Relaxed structures from a DFT study of these cases:
- W on Ga's site with added H near the interface of amorphous Al2O3 on amorphous InGaZnO4
- W on Ga's site near the interface of amorphous Al2O3 on amorphous InGaZnO4

They can include metastable forms and reference structures, such as a clean host or a free molecule. Learned potentials proposed many of the starting structures, and made any amorphous part.

A periodic cell (Al52Ga19HIn20O158WZn20, charge +3, net moment 1 μB), relaxed in r2SCAN:
271
Lattice="11 0 0 0 11 0 0 0 25.6374" pbc="T T T"
O 7.587 9.49 0.221
O 0.286 9.93 0.243
Ga 8.3 3.757 0.316
In 2.583 3.936 0.494
Zn 6.987 0.272 0.664
Zn 3.573 0.52 0.65
O 5.726 7.174 0.653
In 3.588 7.499 1.029
In 9.424 9.09 1.04
Ga 5.7 5.288 1.073
O 1.406 7.73 1.131
O 5.871 3.219 1.176
O 9.009 5.296 1.154
In 10.977 6.149 1.167
O 3.847 5.376 1.322
O 3.143 2.183 1.633
O 9.07 2.625 1.591
Zn 10.961 2.894 1.623
O 3.36 9.802 1.56
O 0.449 0.985 1.759
Zn 1.488 9.655 1.824
O 0.956 4.432 2.158
O 5.832 0.259 2.335
O 8.804 10.626 2.429
Ga 5.733 2.088 2.55
O 9.657 7.556 2.536
O 6.408 5.498 2.87
Zn 8.505 5.802 2.991
O 4.318 7.686 3.029
Ga 10.375 0.311 3.071
Ga 2.806 1.965 3.4
In 4.307 9.856 3.432
Zn 8.767 2.841 3.456
O 0.408 9.737 3.478
O 1.036 6.67 3.657
O 7.092 2.066 3.836
O 4.554 2.655 3.902
Zn 4.986 4.652 3.948
Ga 1.35 4.836 3.927
Ga 10.782 7.989 3.94
Zn 2.872 7.07 4.115
In 7.384 10.88 4.072
O 2.943 0.322 4.158
In 6.074 7.286 4.173
O 9.425 4.405 4.328
O 1.632 2.957 4.379
O 6.055 9.331 4.421
O 10.083 1.457 4.492
O 3.201 5.147 4.534
O 7.979 6.788 4.898
O 2.914 8.768 5.042
Zn 1.613 10.168 4.991
O 8.823 10.036 5.401
Ga 5.689 2.317 5.452
Zn 10.924 3.063 5.522
O 6.162 4.13 5.565
O 10.756 8.112 5.768
O 6.522 0.775 5.897
O 0.842 4.865 5.861
In 8.281 4.924 5.964
O 5.084 6.743 5.996
In 2.731 3.854 6.229
In 9.803 0.518 6.446
In 8.712 8.189 6.428
O 4.102 2.162 6.6
Zn 0.314 6.481 6.686
In 3.802 8.103 6.771
O 0.908 10.689 6.753
Zn 2.613 0.828 7.113
O 9.689 2.626 7.079
O 1.455 2.455 7.164
Zn 5.64 5.256 7.166
O 9.421 6.285 7.327
O 4.182 9.999 7.485
O 7.07 8.714 7.608
In 6.352 10.712 7.605
O 1.829 7.573 7.694
O 3.899 4.387 7.94
O 7.453 4.413 7.854
Ga 0.867 9.217 7.887
O 8.412 0.398 8.066
Ga 4.344 2.523 8.519
In 8.022 2.524 8.502
O 10.132 9.061 8.565
O 6.03 1.81 8.671
In 0.202 2.97 8.713
O 5.609 6.147 8.947
Zn 8.656 5.491 8.958
O 3.302 0.965 9.091
Ga 3.922 10.092 9.346
In 6.417 8.014 9.413
O 1.965 9.588 9.442
O 10.975 1.083 9.583
Ga 4.241 5.174 9.648
Zn 2.014 7.482 9.715
O 5.836 10.283 9.711
O 9.637 3.998 9.799
In 9.346 10.903 9.87
O 4.29 8.284 9.971
O 1.516 3.967 10.053
Ga 9.855 7.969 10.054
Zn 1.648 0.405 10.152
O 8.228 7.041 10.169
O 4.309 3.409 10.287
O 0.253 6.857 10.332
Zn 6.112 1.084 10.543
O 8.054 1.521 10.493
O 3.157 6.237 10.777
Ga 2.702 3.061 11.164
In 0.096 5.02 11.262
O 9.683 9.389 11.253
O 2.131 1.425 11.711
O 5.662 6.304 11.803
W 4.361 7.543 11.792
In 9.014 2.607 11.923
Zn 7.707 6.339 12.03
O 3.339 9.441 12.006
H 2.863 5.143 12.12
O 5.255 1.234 12.25
O 5.785 8.703 12.284
O 10.863 3.316 12.382
O 8.265 4.578 12.433
O 2.816 4.285 12.597
Zn 4.88 10.448 12.755
O 10.052 0.848 12.851
Ga 0.842 1.333 13.032
Ga 9.767 9.095 13.075
O 8.294 7.853 13.206
O 3.495 7.244 13.33
O 0.517 8.312 13.314
Ga 2.106 9.295 13.337
O 0.274 5.585 13.395
Ga 5.99 2.016 13.708
O 7.833 2.197 13.771
O 5.901 3.848 13.892
Ga 6.766 8.554 13.948
Zn 4.082 4.364 14.002
O 1.479 10.871 14.008
Al 0.04 3.985 14.131
Al 7.766 4.128 14.079
O 6.308 10.318 14.221
O 1.065 2.549 14.345
Al 0.544 6.926 14.449
O 9.472 9.9 14.673
In 9.33 1.008 14.893
O 9.409 3.818 14.904
O 7.458 5.652 15.023
O 3.087 9.209 14.981
Al 3.65 7.537 15.349
O 5.743 7.679 15.293
O 5.359 1.529 15.425
O 4.155 5.77 15.412
O 1.964 6.744 15.435
O 10.234 7.226 15.576
O 3.17 3.499 15.72
Al 2.014 10.476 15.729
Al 6.205 0.017 15.833
Al 5.858 5.804 15.885
O 0.71 4.325 15.974
Al 8.678 6.499 16.047
Al 1.398 2.542 16.092
Al 2.4 5.122 16.091
Al 9.89 8.95 16.126
O 7.864 0.347 16.321
O 2.334 1.077 16.316
O 8.218 8.241 16.377
O 0.512 9.686 16.38
O 10.557 1.914 16.472
Al 4.633 2.811 16.48
Al 9.75 3.569 16.717
O 5.783 4.157 16.743
O 5.524 9.769 16.853
Al 6.567 8.271 17.003
O 8.912 5.17 17.203
O 8.065 2.837 17.292
O 3.864 7.699 17.268
O 6.637 6.438 17.421
O 2.742 10.186 17.62
Al 7.276 4.365 17.67
O 2.478 5.277 17.833
Al 7.911 1.196 17.873
Al 4.182 9.317 17.892
O 4.297 2.029 17.983
O 1.558 2.655 18.031
Al 0.995 9.618 18.101
Al 2.648 1.108 18.171
Al 2.73 6.906 18.407
O 10.329 3.546 18.5
O 10.186 9.13 18.531
O 1.376 7.984 18.58
O 6.463 0.566 18.651
Al 10.909 1.829 18.684
Al 1.153 4.349 18.691
O 0.918 0.259 18.811
O 9.357 0.853 18.797
O 6.782 8.542 18.758
O 0.114 5.785 18.887
Al 7.22 6.821 19.206
Al 9.462 5.083 19.255
Al 10.699 7.47 19.302
O 7.488 4.777 19.366
O 8.955 6.871 19.359
Al 5.119 1.545 19.52
O 4.551 9.348 19.648
Al 9.479 10.32 19.674
Al 6.38 9.994 19.84
O 3.351 0.889 19.886
O 3.484 6.747 19.975
O 0.486 1.955 20.443
O 1.897 4.277 20.36
O 5.962 6.41 20.384
O 6.018 2.821 20.469
O 7.998 10.23 20.534
Al 0.996 0.229 20.728
Al 6.164 4.641 20.829
Al 4.865 7.779 20.785
O 2.069 9.776 20.834
O 5.569 0.37 20.896
O 9.802 4.723 20.96
O 0.124 7.496 21.019
Al 3.761 10.472 20.978
Al 2.972 5.495 21.106
O 10.471 10.386 21.076
Al 1.321 3.026 21.503
O 6.219 8.81 21.464
O 4.397 4.582 21.648
Al 6.627 1.674 21.844
Al 0.079 5.805 21.849
Al 1.671 8.204 21.794
O 3.626 8.296 22.012
O 1.847 6.316 22.183
Al 7.61 9.64 22.162
O 8.293 2.36 22.258
O 7.208 4.873 22.32
Al 8.891 4.218 22.412
O 1.015 0.508 22.527
O 2.717 2.475 22.502
O 0.467 4.009 22.655
O 3.876 10.949 22.772
Al 4.165 3.384 22.934
Al 10.622 10.27 22.878
O 6.996 0.12 23.019
O 9.083 9.098 22.993
O 5.631 2.417 23.135
O 9.794 5.955 23.103
Al 2.483 0.878 23.316
O 0.782 8.895 23.28
O 5.038 6.458 23.575
Al 4.158 7.928 23.636
Al 6.592 5.779 23.723
Al 9.289 7.481 23.769
Al 5.361 10.838 23.753
Al 8.734 1.747 23.88
O 10.022 0.551 24.19
O 9.334 3.562 24.22
O 7.592 7.186 24.196
Al 0.118 3.957 24.348
O 5.37 9.133 24.261
O 4.079 3.487 24.697
O 2.83 8.051 24.749
O 2.156 0.544 24.968
Al 5.729 2.646 25.023
Al 1.052 8.411 25.013
O 6.714 4.624 25.109
O 5.219 0.821 25.234
O 7.519 1.966 25.174
O 1.018 5.17 25.221
O 10.283 7.671 25.23
Al 6.571 8.233 25.212
O 0.606 2.592 25.352
Al 0.459 0.757 25.51

A periodic cell (Al52Ga19HIn20O158WZn20, charge +2), relaxed in r2SCAN:
271
Lattice="11 0 0 0 11 0 0 0 25.6374" pbc="T T T"
O 7.581 9.478 0.229
O 0.279 9.916 0.249
Ga 8.301 3.739 0.319
In 2.579 3.938 0.495
Zn 6.95 0.251 0.654
Zn 3.555 0.531 0.656
O 5.726 7.175 0.67
In 3.588 7.495 1.043
Ga 5.701 5.288 1.086
O 8.992 5.301 1.12
O 1.399 7.713 1.138
In 9.414 9.073 1.058
O 5.871 3.212 1.192
In 10.965 6.134 1.17
O 3.847 5.373 1.328
O 3.104 2.19 1.632
O 9.073 2.634 1.62
Zn 10.974 2.887 1.629
O 3.361 9.796 1.564
O 0.427 0.97 1.749
Zn 1.485 9.638 1.827
O 0.945 4.442 2.184
O 5.852 0.26 2.352
O 8.81 10.578 2.483
Ga 5.815 2.09 2.582
O 9.642 7.529 2.556
O 6.409 5.514 2.89
Zn 8.484 5.776 2.971
Ga 10.382 0.293 3.08
O 4.322 7.674 3.056
Ga 2.848 1.992 3.416
In 4.318 9.855 3.434
Zn 8.837 2.834 3.51
O 0.409 9.713 3.487
O 1.037 6.674 3.705
O 7.153 2.048 3.875
O 4.598 2.646 3.901
Zn 4.997 4.645 3.984
Ga 1.355 4.833 3.966
Ga 10.753 7.973 3.972
O 2.953 0.328 4.132
In 7.391 10.867 4.128
Zn 2.867 7.087 4.153
In 6.062 7.276 4.247
O 9.378 4.488 4.285
O 1.666 2.97 4.39
O 6.048 9.326 4.444
O 10.121 1.434 4.506
O 3.218 5.164 4.579
O 7.941 6.831 5.021
Zn 1.631 10.186 4.975
O 2.943 8.794 5.061
Ga 5.693 2.327 5.501
O 8.778 10.023 5.504
Zn 0.084 2.951 5.63
O 6.149 4.145 5.579
O 10.705 8.112 5.79
O 6.498 0.763 5.935
O 0.862 4.868 5.893
In 8.299 4.927 5.978
O 5.077 6.762 6.098
In 2.79 3.963 6.353
In 9.788 0.514 6.49
O 4.09 2.205 6.606
In 8.692 8.185 6.581
Zn 0.293 6.484 6.692
O 0.906 10.726 6.712
In 3.821 8.164 6.817
O 9.698 2.602 7.031
Zn 2.61 0.88 7.146
O 1.458 2.511 7.177
Zn 5.686 5.302 7.286
O 9.437 6.255 7.393
O 4.213 10.056 7.495
O 1.82 7.627 7.611
In 6.374 10.709 7.68
O 7.457 4.4 7.821
O 7.087 8.716 7.832
Ga 0.851 9.257 7.847
O 8.432 0.374 8.132
O 4.021 4.406 8.055
In 8.056 2.511 8.515
Ga 4.387 2.553 8.536
O 6.067 1.789 8.632
O 10.148 9.003 8.55
In 0.197 2.974 8.779
Zn 8.623 5.452 9.024
O 3.315 1.002 9.085
O 5.826 6.121 9.122
O 10.969 1.006 9.441
O 1.95 9.65 9.36
Ga 3.905 10.116 9.363
Zn 1.98 7.483 9.598
O 9.431 3.745 9.689
In 6.41 8.057 9.691
O 4.199 8.26 9.842
O 5.785 10.317 9.816
O 1.643 3.751 10.019
Ga 4.529 5.123 9.954
In 9.339 10.925 9.979
Zn 1.629 0.424 10.127
Ga 9.97 7.917 10.062
O 8.323 7.041 10.224
O 4.492 3.285 10.35
O 0.282 6.705 10.279
O 3.009 6.092 10.521
Zn 6.098 1.189 10.556
O 8.039 1.478 10.576
Ga 2.869 2.941 11.223
O 9.794 9.363 11.251
H 2.299 7.878 11.43
In 1.056 5.154 11.538
O 2.142 1.334 11.702
W 3.989 7.498 11.671
In 9.121 2.778 11.774
O 5.062 5.944 11.772
O 3.436 9.593 11.99
Zn 8.172 6.378 12.094
O 5.767 8.414 12.05
O 5.223 1.28 12.245
O 10.918 3.528 12.325
O 8.157 4.581 12.389
O 2.732 4.173 12.568
Zn 5.033 10.419 12.608
O 10.069 0.944 12.74
Ga 0.867 1.344 13.019
Ga 9.846 9.163 13.097
O 8.353 7.924 13.198
Ga 2.19 9.347 13.319
Zn 4.281 4.833 13.393
O 3.436 7.359 13.377
O 0.565 8.364 13.37
O 0.378 5.669 13.517
Ga 5.945 2.108 13.675
O 7.803 2.239 13.708
Ga 6.668 8.427 13.777
O 5.888 3.926 13.939
O 1.459 10.875 14
Al 0.039 4.027 14.115
Al 7.757 4.125 14.053
O 6.318 10.211 14.092
O 0.937 2.519 14.368
Al 0.583 7.018 14.561
O 9.512 9.996 14.662
In 9.326 1.117 14.82
O 9.401 3.814 14.869
O 7.486 5.678 14.98
O 3.093 9.243 15.009
O 5.72 7.649 15.223
O 4.137 5.743 15.277
Al 3.657 7.55 15.342
O 5.338 1.5 15.352
O 1.984 6.79 15.549
O 10.21 7.28 15.608
Al 1.984 10.48 15.713
Al 6.205 10.979 15.69
O 3.084 3.453 15.802
Al 5.838 5.735 15.788
O 0.673 4.334 15.993
Al 2.443 5.095 16.04
Al 1.417 2.565 16.088
Al 8.646 6.539 16.067
Al 9.853 9.013 16.123
O 7.834 0.373 16.232
O 2.291 1.062 16.323
Al 4.594 2.798 16.408
O 8.189 8.29 16.361
O 0.503 9.687 16.382
O 10.536 1.918 16.501
Al 9.778 3.596 16.694
O 5.763 4.14 16.712
O 5.522 9.779 16.779
Al 6.526 8.26 16.941
O 8.909 5.176 17.183
O 8.061 2.842 17.266
O 6.646 6.425 17.345
O 3.915 7.702 17.261
Al 7.262 4.361 17.63
O 2.742 10.187 17.64
Al 7.896 1.186 17.804
O 2.487 5.278 17.807
O 4.314 1.997 17.933
Al 4.2 9.338 17.861
O 1.545 2.646 18.048
Al 0.998 9.62 18.094
Al 2.646 1.114 18.153
Al 2.732 6.91 18.361
O 10.318 3.557 18.496
O 10.178 9.131 18.522
O 6.476 0.549 18.642
Al 10.889 1.829 18.639
O 1.377 7.985 18.572
Al 1.156 4.355 18.654
O 6.725 8.525 18.714
O 0.897 0.251 18.817
O 9.329 0.845 18.765
O 0.111 5.789 18.883
Al 9.453 5.085 19.225
Al 7.197 6.812 19.156
O 7.461 4.785 19.331
O 8.937 6.875 19.322
Al 10.69 7.474 19.279
Al 5.128 1.547 19.478
O 4.541 9.368 19.634
Al 9.473 10.326 19.654
Al 6.375 9.993 19.808
O 3.35 0.918 19.874
O 3.47 6.754 19.949
O 1.885 4.278 20.343
O 0.456 1.952 20.437
O 5.95 6.415 20.362
O 6.005 2.828 20.457
O 7.992 10.193 20.511
Al 0.973 0.233 20.718
Al 6.154 4.649 20.806
Al 4.846 7.787 20.755
O 2.069 9.79 20.842
O 5.567 0.378 20.88
O 9.773 4.739 20.945
O 0.106 7.507 21.004
Al 3.758 10.505 20.951
Al 2.957 5.5 21.078
O 10.451 10.386 21.072
Al 1.304 3.028 21.478
O 6.196 8.809 21.458
O 4.383 4.592 21.645
Al 6.608 1.679 21.827
Al 0.058 5.81 21.822
Al 1.663 8.203 21.778
O 3.612 8.262 22.01
Al 7.596 9.631 22.143
O 1.825 6.309 22.162
O 8.277 2.356 22.253
O 7.194 4.871 22.311
Al 8.881 4.214 22.398
O 0.996 0.501 22.528
O 2.698 2.478 22.499
O 0.439 3.998 22.639
O 3.868 10.951 22.76
Al 4.15 3.385 22.925
Al 10.609 10.26 22.869
O 6.988 0.115 23.01
O 9.065 9.089 22.991
O 5.619 2.416 23.132
O 9.79 5.953 23.098
Al 2.468 0.874 23.306
O 0.769 8.883 23.279
O 5.029 6.448 23.617
Al 4.147 7.918 23.634
Al 6.584 5.764 23.724
Al 5.351 10.835 23.742
Al 9.28 7.475 23.769
Al 8.717 1.735 23.871
O 10.005 0.538 24.191
O 9.32 3.553 24.215
O 7.585 7.171 24.201
Al 0.106 3.945 24.336
O 5.36 9.129 24.26
O 4.069 3.481 24.695
O 2.824 8.046 24.758
O 2.146 0.536 24.963
Al 5.723 2.651 25.025
Al 1.044 8.4 25.012
O 6.699 4.606 25.111
O 5.208 0.816 25.232
O 7.513 1.957 25.18
O 1.008 5.153 25.223
O 10.273 7.663 25.237
Al 6.561 8.223 25.209
O 0.587 2.581 25.349
Al 0.444 0.746 25.503

A periodic cell (Al52Ga19HIn20O158WZn20, charge +1, net moment 1 μB), relaxed in r2SCAN:
271
Lattice="11 0 0 0 11 0 0 0 25.6374" pbc="T T T"
O 7.587 9.482 0.212
O 0.288 9.92 0.234
Ga 8.298 3.752 0.319
In 2.574 3.939 0.494
O 5.723 7.171 0.65
Zn 6.972 0.259 0.667
Zn 3.564 0.535 0.666
In 3.587 7.499 1.04
Ga 5.697 5.285 1.085
O 8.989 5.313 1.114
O 1.401 7.718 1.125
In 9.42 9.079 1.051
O 5.868 3.213 1.181
In 10.968 6.14 1.181
O 3.843 5.378 1.305
O 3.103 2.195 1.628
O 9.072 2.641 1.606
Zn 10.972 2.888 1.632
O 3.364 9.794 1.551
O 0.424 0.971 1.738
Zn 1.488 9.641 1.826
O 0.951 4.44 2.172
O 5.845 0.268 2.335
O 8.805 10.596 2.449
O 9.648 7.538 2.542
Ga 5.813 2.097 2.579
O 6.406 5.505 2.875
Zn 8.483 5.786 2.978
O 4.316 7.671 3.044
Ga 10.379 0.293 3.074
Ga 2.844 1.997 3.415
In 4.312 9.851 3.432
Zn 8.841 2.837 3.505
O 0.408 9.716 3.478
O 1.036 6.676 3.676
O 7.157 2.051 3.86
O 4.595 2.649 3.895
Zn 5.002 4.65 3.997
Ga 1.349 4.835 3.962
Ga 10.753 7.974 3.967
O 2.942 0.325 4.11
In 7.388 10.872 4.114
Zn 2.867 7.085 4.158
In 6.062 7.272 4.238
O 9.395 4.49 4.269
O 1.656 2.972 4.381
O 6.053 9.322 4.414
O 10.118 1.444 4.487
O 3.213 5.164 4.567
O 7.952 6.818 4.989
Zn 1.63 10.186 4.981
O 2.946 8.796 5.054
Ga 5.681 2.329 5.502
O 8.786 10.025 5.468
Zn 0.082 2.962 5.629
O 6.155 4.139 5.576
O 10.708 8.113 5.783
O 6.463 0.749 5.906
O 0.861 4.881 5.882
In 8.314 4.917 5.975
O 5.078 6.757 6.081
In 2.784 3.982 6.36
In 9.785 0.521 6.469
O 4.08 2.218 6.604
In 8.684 8.186 6.553
Zn 0.294 6.492 6.708
O 0.904 10.735 6.714
In 3.819 8.16 6.819
O 9.686 2.621 7.016
Zn 2.604 0.887 7.146
O 1.453 2.524 7.176
Zn 5.692 5.312 7.283
O 9.435 6.262 7.386
O 4.198 10.064 7.495
O 1.812 7.628 7.619
In 6.357 10.717 7.668
O 7.451 4.411 7.824
O 7.074 8.724 7.8
Ga 0.849 9.265 7.854
O 8.416 0.387 8.101
O 4.023 4.414 8.063
In 8.052 2.518 8.509
Ga 4.381 2.559 8.536
O 6.059 1.792 8.622
O 10.142 9.016 8.564
In 0.192 2.981 8.778
Zn 8.626 5.459 9.017
O 3.301 1.02 9.091
O 5.817 6.138 9.121
O 1.947 9.657 9.372
Ga 3.893 10.129 9.363
O 10.943 1.027 9.478
Zn 1.98 7.482 9.603
O 9.426 3.752 9.693
In 6.42 8.073 9.671
O 5.769 10.327 9.82
Ga 4.529 5.128 9.95
O 4.197 8.272 9.871
In 9.316 10.895 9.939
O 1.649 3.744 10.025
Zn 1.609 0.432 10.131
Ga 9.974 7.915 10.07
O 8.323 7.042 10.224
O 0.287 6.703 10.293
O 4.501 3.29 10.356
O 3.014 6.094 10.533
Zn 6.098 1.197 10.551
O 8.038 1.472 10.571
Ga 2.877 2.933 11.224
O 9.81 9.363 11.262
H 2.301 7.875 11.446
In 1.067 5.151 11.539
O 2.145 1.329 11.713
W 3.991 7.506 11.677
In 9.13 2.773 11.756
O 5.072 5.953 11.785
O 3.432 9.596 12.01
Zn 8.149 6.365 12.074
O 5.759 8.428 12.077
O 5.225 1.283 12.251
O 10.92 3.532 12.329
O 8.158 4.57 12.397
O 2.74 4.163 12.573
Zn 5.051 10.416 12.59
O 10.069 0.969 12.772
Ga 0.871 1.345 13.028
Ga 9.841 9.136 13.095
O 8.349 7.899 13.211
Ga 2.191 9.345 13.331
Zn 4.291 4.841 13.376
O 3.436 7.361 13.392
O 0.569 8.358 13.392
O 0.403 5.659 13.532
Ga 5.94 2.109 13.683
O 7.795 2.237 13.734
Ga 6.668 8.424 13.782
O 5.884 3.928 13.957
O 1.45 10.872 14.015
Al 0.043 4.021 14.111
Al 7.762 4.114 14.058
O 6.324 10.209 14.102
O 0.955 2.526 14.375
Al 0.593 7.01 14.571
O 9.505 9.986 14.653
In 9.324 1.111 14.821
O 9.41 3.815 14.875
O 7.488 5.663 14.995
O 3.086 9.24 15.03
O 5.724 7.641 15.234
O 4.135 5.737 15.286
Al 3.658 7.544 15.34
O 5.338 1.497 15.364
O 1.985 6.786 15.571
O 10.212 7.271 15.61
Al 1.973 10.476 15.722
Al 6.209 10.976 15.694
O 3.085 3.446 15.82
Al 5.837 5.721 15.789
O 0.673 4.327 16.019
Al 2.449 5.09 16.048
Al 1.419 2.561 16.097
Al 8.65 6.531 16.069
Al 9.85 9.005 16.103
O 7.84 0.364 16.241
O 2.288 1.055 16.335
Al 4.596 2.791 16.418
O 8.194 8.281 16.37
O 0.489 9.686 16.397
O 10.54 1.913 16.509
Al 9.791 3.596 16.694
O 5.761 4.133 16.727
O 5.524 9.776 16.784
Al 6.524 8.25 16.94
O 8.916 5.174 17.192
O 8.066 2.84 17.267
O 3.922 7.697 17.267
O 6.648 6.415 17.352
Al 7.268 4.359 17.631
O 2.736 10.18 17.654
Al 7.9 1.185 17.807
O 2.495 5.273 17.816
O 4.311 1.987 17.943
Al 4.199 9.335 17.86
O 1.547 2.641 18.059
Al 0.992 9.614 18.108
Al 2.644 1.106 18.163
Al 2.736 6.907 18.362
O 10.32 3.554 18.501
O 6.48 0.547 18.644
Al 10.89 1.827 18.643
O 1.377 7.977 18.575
O 10.186 9.128 18.557
Al 1.157 4.353 18.653
O 6.728 8.52 18.715
O 0.895 0.25 18.824
O 9.33 0.845 18.773
O 0.112 5.786 18.887
Al 9.455 5.079 19.228
Al 7.199 6.808 19.156
O 7.465 4.776 19.335
O 8.937 6.868 19.331
Al 10.69 7.47 19.288
Al 5.128 1.538 19.484
O 4.543 9.363 19.633
Al 9.475 10.329 19.666
Al 6.377 9.988 19.807
O 3.347 0.909 19.884
O 3.473 6.753 19.951
O 1.885 4.279 20.344
O 0.456 1.953 20.443
O 5.951 6.408 20.357
O 6.008 2.82 20.456
O 7.991 10.193 20.515
Al 0.975 0.235 20.725
Al 6.156 4.642 20.802
Al 4.851 7.782 20.754
O 2.062 9.785 20.838
O 5.568 0.371 20.88
O 9.777 4.731 20.948
O 0.107 7.501 21.011
Al 3.756 10.491 20.956
Al 2.961 5.498 21.077
O 10.449 10.398 21.085
Al 1.308 3.029 21.48
O 6.203 8.801 21.454
O 4.385 4.584 21.635
Al 6.61 1.672 21.829
Al 0.064 5.805 21.827
Al 1.663 8.203 21.78
O 3.616 8.277 22.003
Al 7.596 9.628 22.146
O 1.834 6.311 22.162
O 8.278 2.353 22.25
O 7.195 4.87 22.306
Al 8.879 4.214 22.398
O 1.006 0.5 22.532
O 2.703 2.478 22.493
O 0.452 4.006 22.642
O 3.871 10.95 22.761
Al 4.154 3.385 22.922
Al 10.612 10.263 22.878
O 6.985 0.111 23.006
O 9.067 9.09 22.99
O 5.622 2.416 23.126
O 9.788 5.954 23.094
Al 2.476 0.879 23.31
O 0.772 8.884 23.275
O 5.028 6.447 23.581
Al 4.15 7.918 23.627
Al 6.581 5.766 23.718
Al 5.353 10.833 23.747
Al 9.28 7.475 23.768
Al 8.724 1.743 23.873
O 10.008 0.543 24.187
O 9.322 3.557 24.206
O 7.582 7.173 24.19
Al 0.106 3.953 24.337
O 5.364 9.126 24.252
O 4.068 3.481 24.688
O 2.826 8.043 24.746
O 2.155 0.547 24.965
Al 5.723 2.648 25.023
Al 1.046 8.399 25.009
O 6.698 4.607 25.1
O 5.209 0.818 25.227
O 7.514 1.959 25.173
O 1.004 5.163 25.219
O 10.274 7.667 25.229
Al 6.566 8.226 25.206
O 0.588 2.586 25.341
Al 0.452 0.751 25.504
